Crystal record: TaRhAl5 (P4/mmm)

This crystal was modelled from ZrRhAl5 (P4/mmm; itself a constructed crystal) by replacing Zr by Ta.

How was it computed?
Structure relaxed by r2SCAN in the program VASP. Relaxed separately: the hybrid HSE06 (VASP), PBEsol (VASP) and the machine-learned potential PET-OMAD-S.

Computing times, on virtual CPUs of a shared Intel Xeon server
Method | k-points | One run
r2SCAN (VASP) | 9×9×6 | not given
r2SCAN (GPAW) | 9×9×6 | 2.6 min on 4 CPUs
PBEsol (VASP) | 9×9×6 | not given
rSCAN (VASP) | 9×9×6 | not given
HSEsol (VASP) | 8×8×6 | not given
HSE06 (VASP) | 8×8×6 | not given
PET-OMAD-S | n/a | under 1 s on 1 CPU
PBEsol+DMFT (w2dynamics) | 10×10×6 | not given
One run is the wall time to compute the 7-atom cell from scratch, at fixed geometry with those k-points, plus any analysis of its bands, orbitals and charges, which differs between methods. HSEsol (VASP) takes its exact exchange from every second k-point along each axis. HSE06 (VASP) takes its exact exchange from every second k-point along each axis. DMFT's k-points and times are for primitive cells, which can have fewer atoms, and one run covers its bands and all the iterations of its loop.

HSE06 tends to make a metal's bands too wide and its moments too large, so a GGA is often nearer to measurement. The density of states is a broadened average over interpolated bands, and can be 20% or more from the value at the Fermi level itself.

What does the calculation predict?
Formation energy (eV/atom): r2SCAN gives −0.481, HSE06 gives −0.544, PBEsol gives −0.421, PET-OMAD-S gives −0.434
Volume per atom (Å³): r2SCAN gives 16.02, HSE06 gives 15.98, PBEsol gives 15.98, PET-OMAD-S gives 15.91
Bulk modulus (GPa): r2SCAN gives 140, PBEsol gives 136, PET-OMAD-S gives 128
Density of states at E_F (states/eV per atom): r2SCAN gives 0.42, HSE06 gives 0.31, PBEsol gives 0.46
Shear modulus (GPa): r2SCAN gives 73, PBEsol gives 68, PET-OMAD-S gives 64
Debye temperature from elasticity (K): r2SCAN gives 452, PBEsol gives 434, PET-OMAD-S gives 423

It has no band gap in r2SCAN. It has none in HSEsol or HSE06 either. Dynamical mean-field theory (PBEsol+DMFT in w2dynamics; U = 4.5 eV and J = 0.67 eV on Rh d) describes the paramagnet at 600 K. Such results depend on U and J. The paramagnet is a Fermi liquid. It has a mass enhancement of 1.0 and no large unscreened d moment.

What is known of its stability?
At 0 K, PBEsol finds no imaginary vibration at the zone centre.

Where are the atoms?
data_TaRhAl5
_symmetry_space_group_name_H-M 'P4/mmm'
_symmetry_Int_Tables_number 123
_cell_length_a 4.132
_cell_length_b 4.132
_cell_length_c 6.569
_cell_angle_alpha 90
_cell_angle_beta 90
_cell_angle_gamma 90
loop_
_atom_site_label
_atom_site_fract_x
_atom_site_fract_y
_atom_site_fract_z
Al1 0.5 0.5 0
Al2 0 0.5 0.2896
Ta1 0 0 0
Rh1 0 0 0.5